Relaxed structures: Fd-3m Gd2Ti2O7(100) on Ia-3 Lu2O3(100)

2 cells of Gd2Ti2O7(100) on 1 of Lu2O3(100), with [001] along [001]; the film is strained by +1.1% and +1.1% in the plane and −0.6% along its normal. The learned potential PET-MAD placed the film on the substrate, for up to three pairs of terminations. DFT then relaxed up to 6 Å on each side of the interface, with the rest of the substrate held and the rest of the film rigid, and the same atoms of each slab alone.

The strained slab of Fd-3m Gd2Ti2O7(100) alone (32 Gd, 112 O and 32 Ti atoms), relaxed in r2SCAN+rVV10:
176
Lattice="10.2395 0 0 0 10.2395 0 0 0 35.84" pbc="T T F"
O 9.585 2.296 6.87
O 4.466 7.416 6.87
O 7.335 0.167 7.112
O 2.215 5.286 7.112
Gd 0.964 3.585 7.84
Gd 6.084 8.704 7.84
Ti 8.533 1.252 7.885
Ti 3.413 6.372 7.885
O 7.404 2.342 8.985
O 3.995 4.754 8.973
O 2.285 7.462 8.985
O 9.114 9.874 8.973
O 10.122 4.971 9.123
O 5.002 10.091 9.123
O 10.009 2.055 9.319
O 4.89 7.175 9.319
O 2.19 2.849 9.773
O 7.31 7.969 9.773
Gd 8.656 3.758 10.186
Gd 3.536 8.877 10.186
Gd 5.949 1.378 10.396
Gd 0.829 6.498 10.396
Ti 3.51 4.103 10.507
Ti 8.63 9.223 10.507
Ti 0.909 1.701 10.644
Ti 6.029 6.821 10.644
O 9.961 0.288 11.445
O 4.841 5.407 11.445
O 2.354 0.633 11.513
O 4.436 2.752 11.471
O 7.474 5.753 11.513
O 9.556 7.872 11.471
O 2.193 4.987 11.563
O 7.312 10.107 11.563
O 7.323 2.753 11.678
O 0.078 2.916 11.721
O 2.203 7.873 11.678
O 5.198 8.036 11.721
O 4.867 0.303 12.339
O 9.987 5.423 12.339
Ti 3.54 1.451 12.901
Gd 8.627 1.548 12.931
Gd 6.125 4.121 12.874
Ti 8.66 6.571 12.901
Gd 3.507 6.668 12.931
Gd 1.005 9.241 12.874
Ti 0.987 4.125 13.014
Ti 6.106 9.245 13.014
O 2.269 2.851 13.702
O 7.389 7.971 13.702
O 2.729 0.298 14.182
O 6.932 0.283 14.187
O 9.953 0.291 14.181
O 4.838 2.389 14.176
O 9.946 3.311 14.178
O 1.813 5.403 14.187
O 4.833 5.411 14.181
O 7.849 5.418 14.182
O 9.957 7.509 14.176
O 4.827 8.431 14.178
O 7.395 2.849 14.656
O 2.275 7.969 14.656
Ti 6.143 1.56 15.381
Gd 3.55 4.105 15.412
Ti 1.024 6.679 15.381
Gd 8.67 9.225 15.412
Gd 0.985 1.555 15.463
Ti 8.717 4.115 15.48
Gd 6.104 6.674 15.463
Ti 3.597 9.235 15.48
O 4.833 0.29 16.219
O 9.953 5.41 16.219
O 7.383 0.754 16.703
O 9.492 2.847 16.694
O 2.272 2.851 16.698
O 5.288 2.858 16.696
O 7.398 4.948 16.704
O 2.264 5.874 16.703
O 0.168 7.978 16.696
O 4.372 7.967 16.694
O 7.392 7.971 16.698
O 2.278 10.067 16.704
O 9.949 0.293 17.179
O 4.83 5.413 17.179
Ti 6.12 4.072 17.927
Gd 1.005 4.152 17.948
Ti 1 9.192 17.927
Gd 6.125 9.272 17.948
Ti 8.667 1.51 17.972
Gd 3.557 1.581 17.964
Ti 3.547 6.63 17.972
Gd 8.677 6.701 17.964
O 7.389 2.851 18.738
O 2.269 7.971 18.738
O 1.813 0.283 19.224
O 4.833 0.291 19.217
O 7.849 0.298 19.219
O 9.957 2.389 19.212
O 4.827 3.311 19.215
O 2.729 5.418 19.219
O 6.932 5.403 19.224
O 9.953 5.411 19.217
O 4.838 7.509 19.212
O 9.946 8.431 19.215
O 2.275 2.849 19.693
O 7.395 7.969 19.693
Ti 1.024 1.56 20.417
Gd 8.67 4.105 20.448
Ti 6.143 6.679 20.417
Gd 3.55 9.225 20.448
Gd 6.104 1.555 20.5
Ti 3.597 4.115 20.516
Gd 0.985 6.674 20.5
Ti 8.717 9.235 20.516
O 9.953 0.29 21.256
O 4.833 5.41 21.256
O 2.264 0.754 21.74
O 4.372 2.847 21.73
O 0.168 2.858 21.732
O 7.392 2.851 21.734
O 2.278 4.948 21.741
O 7.383 5.874 21.74
O 2.272 7.971 21.734
O 5.288 7.978 21.732
O 9.492 7.967 21.73
O 7.398 10.067 21.741
O 4.83 0.293 22.215
O 9.949 5.413 22.215
Ti 3.56 1.531 22.847
Ti 8.679 6.651 22.847
Gd 6.115 4.152 22.949
Gd 0.996 9.271 22.949
Gd 8.652 1.566 23.066
Ti 1.044 4.018 23.054
Gd 3.533 6.686 23.066
Ti 6.164 9.138 23.054
O 2.287 2.834 23.642
O 7.407 7.953 23.642
O 2.687 0.346 24.182
O 9.986 0.26 24.168
O 4.775 2.438 24.18
O 4.866 5.38 24.168
O 7.807 5.466 24.182
O 9.894 7.557 24.18
O 10.029 3.209 24.442
O 4.91 8.329 24.442
O 7.037 0.22 24.451
O 1.917 5.339 24.451
O 7.414 2.833 24.55
O 2.294 7.953 24.55
Ti 5.941 1.655 25.335
Ti 8.583 4.302 25.348
Ti 0.821 6.774 25.335
Ti 3.463 9.421 25.348
Gd 1.053 1.482 25.534
Gd 3.618 4.064 25.511
Gd 6.173 6.602 25.534
Gd 8.738 9.183 25.511
O 4.786 0.324 26.173
O 9.906 5.443 26.173
O 5.6 2.808 26.64
O 7.404 4.66 26.62
O 0.48 7.928 26.64
O 2.284 9.779 26.62
O 2.491 2.629 26.663
O 7.611 7.749 26.663
O 9.865 0.361 26.891
O 4.745 5.481 26.891
Gd 3.631 1.496 28.008
Ti 5.823 4.404 28.014
Gd 8.751 6.615 28.008
Ti 0.703 9.523 28.014
O 1.865 0.36 28.9
O 4.739 3.25 28.908
O 6.985 5.48 28.9
O 9.858 8.369 28.908

The interface (32 Gd, 64 Lu, 208 O and 32 Ti atoms), relaxed in r2SCAN+rVV10:
336
Lattice="10.2395 0 0 0 10.2395 0 0 0 60.48" pbc="T T F"
O 8.641 6.395 7.609
Lu 4.771 7.437 8.815
Lu 9.754 7.615 8.816
Lu 7.916 5.096 9.065
Lu 2.535 0.127 9.151
O 1.357 8.552 9.546
O 3.85 1.578 9.785
O 9.248 3.618 9.824
O 6.37 6.756 9.765
O 3.634 6.191 9.873
O 4.071 9.027 9.909
O 8.786 9.011 9.899
O 6.956 0.855 10.037
O 1.242 1.13 10.346
O 6.459 3.995 10.254
O 9.104 6.34 10.381
Lu 5.287 0.431 11.039
Lu 7.758 2.461 10.999
Lu 5.215 5.334 11.227
Lu 2.547 7.615 11.213
Lu 10.178 9.929 11.218
Lu 2.668 2.428 11.31
Lu 7.63 7.798 11.253
Lu 10.121 4.731 11.364
O 1.131 6.339 12.219
O 9.194 1.216 12.303
O 4.031 3.875 12.272
O 6.14 9.032 12.266
O 1.57 9.105 12.527
O 3.576 1.097 12.602
O 1.256 3.55 12.597
O 8.688 4.011 12.647
O 6.685 6.244 12.587
O 6.373 1.624 12.674
O 3.877 6.683 12.689
O 8.98 8.693 12.738
Lu 7.64 0.053 13.468
Lu 2.584 5.116 13.479
Lu 4.822 2.536 13.819
Lu 9.899 2.548 13.827
Lu 0.331 7.689 13.811
Lu 5.445 7.681 13.81
Lu 2.564 10.225 14.146
Lu 7.667 5.125 14.166
O 1.23 1.562 14.952
O 6.349 3.558 14.952
O 9.01 6.682 14.952
O 3.89 8.678 14.952
O 8.678 1.11 15.072
O 3.558 4.01 15.072
O 1.562 6.229 15.072
O 6.682 9.13 15.072
O 4.01 1.23 15.404
O 9.13 3.89 15.404
O 6.229 6.349 15.404
O 1.11 9.01 15.404
Lu 0 0.339 16.402
Lu 2.56 2.56 16.402
Lu 7.68 2.56 16.402
Lu 5.12 4.78 16.402
Lu 0 5.459 16.402
Lu 2.56 7.68 16.402
Lu 7.68 7.68 16.402
Lu 5.12 9.9 16.402
O 6.229 1.23 17.4
O 1.11 3.89 17.4
O 4.01 6.349 17.4
O 9.13 9.01 17.4
O 1.562 1.11 17.732
O 6.682 4.01 17.732
O 8.678 6.229 17.732
O 3.558 9.13 17.732
O 9.01 1.562 17.852
O 3.89 3.558 17.852
O 1.23 6.682 17.852
O 6.349 8.678 17.852
Lu 7.68 0 18.623
Lu 2.56 5.12 18.623
Lu 0.339 2.56 18.962
Lu 5.459 2.56 18.962
Lu 4.78 7.68 18.962
Lu 9.9 7.68 18.962
Lu 2.56 0 19.302
Lu 7.68 5.12 19.302
O 3.89 1.562 20.072
O 9.01 3.558 20.072
O 6.349 6.682 20.072
O 1.23 8.678 20.072
O 6.682 1.11 20.192
O 1.562 4.01 20.192
O 3.558 6.229 20.192
O 8.678 9.13 20.192
O 1.11 1.23 20.524
O 6.229 3.89 20.524
O 9.13 6.349 20.524
O 4.01 9.01 20.524
Lu 5.12 0.339 21.522
Lu 2.56 2.56 21.522
Lu 7.68 2.56 21.522
Lu 0 4.78 21.522
Lu 5.12 5.459 21.522
Lu 2.56 7.68 21.522
Lu 7.68 7.68 21.522
Lu 0 9.9 21.522
O 9.13 1.23 22.52
O 4.01 3.89 22.52
O 1.11 6.349 22.52
O 6.229 9.01 22.52
O 3.558 1.11 22.852
O 8.678 4.01 22.852
O 6.682 6.229 22.852
O 1.562 9.13 22.852
O 6.349 1.562 22.972
O 1.23 3.558 22.972
O 3.89 6.682 22.972
O 9.01 8.678 22.972
Lu 7.674 0.015 23.747
Lu 2.566 5.122 23.725
Lu 4.787 2.555 24.067
Lu 9.897 2.559 24.084
Lu 0.352 7.699 24.099
Lu 5.423 7.704 24.085
Lu 7.689 5.147 24.436
Lu 2.602 10.176 24.43
O 1.236 1.508 25.128
O 6.364 3.581 25.159
O 8.663 1.145 25.342
O 3.546 3.98 25.261
O 1.574 6.245 25.273
O 3.889 8.637 25.262
O 6.653 9.159 25.299
O 9.016 6.697 25.35
O 4.07 1.202 25.618
O 6.233 6.382 25.607
O 1.103 9.009 25.634
O 9.138 3.912 25.681
Lu 2.588 2.457 26.544
Lu 0.036 0.31 26.625
Lu 7.664 2.627 26.634
Lu 5.073 4.865 26.57
Lu 0.16 5.513 26.562
Lu 7.566 7.835 26.59
Lu 5.023 9.867 26.81
Lu 2.532 7.746 26.883
O 1.178 3.875 27.514
O 8.995 9.13 27.5
O 3.827 6.199 27.585
O 6.224 1.259 27.877
O 3.86 3.452 27.94
O 6.641 4.093 27.916
O 3.4 9.321 27.943
O 1.456 1.236 27.961
O 1.167 6.533 28.099
O 6.386 8.724 28.081
O 8.929 1.718 28.216
Lu 7.733 10.147 28.745
Lu 2.543 5.036 28.753
Lu 0.389 2.619 28.951
Lu 5.458 2.856 29.006
O 0.937 4.213 30.327
O 3.827 4.198 30.528
O 9.883 7.551 30.863
O 7.876 9.755 30.905
O 5.471 2.127 31.052
Gd 0.593 5.708 31.782
Ti 4.198 3.223 31.898
Ti 8.842 8.466 31.89
Gd 6.021 0.215 32.054
O 3.887 1.402 32.935
O 7.053 8.363 32.936
O 5.209 4.31 33.006
O 9.032 6.666 33.047
O 2.552 3.761 33.131
O 2.161 6.75 33.091
O 9.939 9.432 33.067
O 7.258 1.469 33.301
O 10.23 4.469 33.795
O 5.103 9.621 34.02
Gd 3.712 5.612 34.157
Gd 8.916 0.681 34.437
Gd 1.251 8.268 34.353
Gd 6.449 3.135 34.462
Ti 1.394 3.397 34.468
Ti 3.873 0.714 34.564
Ti 9.036 5.801 34.576
Ti 6.409 8.363 34.585
O 2.513 1.965 35.329
O 7.652 7.029 35.388
O 10.177 2.337 35.478
O 8.022 4.42 35.488
O 5.006 7.357 35.466
O 2.838 9.569 35.456
O 5.139 1.593 35.632
O 2.141 4.582 35.626
O 0.046 6.68 35.609
O 7.319 9.645 35.616
O 5.059 4.488 35.656
O 10.221 9.6 35.705
O 7.677 1.917 36.267
O 2.51 7.074 36.25
Gd 1.274 0.651 36.856
Ti 8.967 3.144 36.899
Gd 3.835 3.247 36.916
Gd 6.336 5.778 36.86
Ti 3.8 8.243 36.877
Gd 8.944 8.362 36.916
Ti 6.396 0.639 36.965
Ti 1.287 5.793 36.99
O 10.227 4.501 37.671
O 5.107 9.621 37.671
O 2.543 1.941 38.15
O 7.658 4.039 38.145
O 2.55 4.961 38.147
O 7.663 7.061 38.15
O 2.539 9.159 38.145
O 7.67 10.081 38.147
O 5.564 1.933 38.156
O 9.767 1.948 38.151
O 0.444 7.053 38.156
O 4.647 7.067 38.151
O 5.101 4.499 38.626
O 10.221 9.619 38.626
Gd 3.826 0.635 39.381
Ti 8.899 0.645 39.449
Gd 1.272 3.204 39.432
Ti 6.353 3.209 39.35
Ti 3.779 5.765 39.449
Gd 8.946 5.755 39.381
Ti 1.233 8.329 39.35
Gd 6.392 8.324 39.432
O 7.663 1.94 40.188
O 2.543 7.059 40.188
O 10.218 1.478 40.673
O 5.113 2.404 40.672
O 3.004 4.497 40.663
O 7.208 4.508 40.665
O 10.224 4.501 40.667
O 5.098 6.598 40.673
O 10.233 7.524 40.672
O 2.088 9.627 40.665
O 5.104 9.621 40.667
O 8.124 9.617 40.663
O 2.547 1.943 41.148
O 7.666 7.063 41.148
Ti 1.257 0.603 41.896
Gd 6.371 0.682 41.917
Ti 3.829 3.16 41.941
Gd 8.939 3.231 41.933
Ti 6.376 5.722 41.896
Gd 1.252 5.802 41.917
Ti 8.949 8.28 41.941
Gd 3.819 8.351 41.933
O 5.107 4.501 42.707
O 10.227 9.621 42.707
O 0.444 1.933 43.193
O 4.647 1.948 43.188
O 7.663 1.941 43.186
O 2.539 4.039 43.181
O 7.67 4.961 43.184
O 2.543 7.061 43.186
O 5.564 7.053 43.193
O 9.767 7.067 43.188
O 7.658 9.159 43.181
O 2.55 10.081 43.184
O 10.221 4.499 43.662
O 5.101 9.619 43.662
Gd 8.946 0.635 44.417
Ti 1.233 3.209 44.387
Gd 3.826 5.755 44.417
Ti 6.353 8.329 44.387
Ti 3.779 0.645 44.486
Gd 6.392 3.204 44.469
Ti 8.899 5.765 44.486
Gd 1.272 8.324 44.469
O 2.543 1.94 45.225
O 7.663 7.059 45.225
O 5.098 1.478 45.71
O 10.233 2.404 45.709
O 2.088 4.508 45.701
O 5.104 4.501 45.703
O 8.124 4.497 45.699
O 10.218 6.598 45.71
O 5.113 7.524 45.709
O 3.004 9.617 45.699
O 7.208 9.627 45.701
O 10.224 9.621 45.703
O 7.666 1.943 46.184
O 2.547 7.063 46.184
Ti 8.936 3.181 46.816
Ti 3.817 8.301 46.816
Gd 1.261 0.682 46.918
Gd 6.381 5.801 46.918
Ti 6.332 0.548 47.023
Gd 3.844 3.216 47.036
Ti 1.212 5.668 47.023
Gd 8.963 8.335 47.036
O 10.209 4.483 47.611
O 5.089 9.603 47.611
O 2.51 1.91 48.137
O 7.721 4.088 48.149
O 7.63 7.03 48.137
O 2.602 9.207 48.149
O 9.809 1.996 48.151
O 4.689 7.116 48.151
O 5.459 1.869 48.42
O 2.467 4.859 48.412
O 0.339 6.989 48.42
O 7.586 9.979 48.412
O 5.082 4.483 48.519
O 10.202 9.603 48.519
Ti 9.033 0.832 49.317
Ti 6.556 3.304 49.304
Ti 3.913 5.952 49.317
Ti 1.436 8.424 49.304
Gd 3.758 0.594 49.48
Gd 1.203 3.132 49.504
Gd 8.878 5.713 49.48
Gd 6.323 8.252 49.504
O 7.71 1.974 50.142
O 2.59 7.093 50.142
O 10.212 1.19 50.589
O 10.005 4.279 50.632
O 6.896 4.458 50.609
O 5.092 6.31 50.589
O 4.885 9.399 50.632
O 1.776 9.577 50.609
O 2.631 2.011 50.86
O 7.751 7.131 50.86
Ti 1.553 0.934 51.983
Gd 8.864 3.146 51.977
Ti 6.673 6.054 51.983
Gd 3.745 8.265 51.977
O 0.391 2.01 52.869
O 7.757 4.9 52.877
O 5.511 7.13 52.869
O 2.638 10.019 52.877
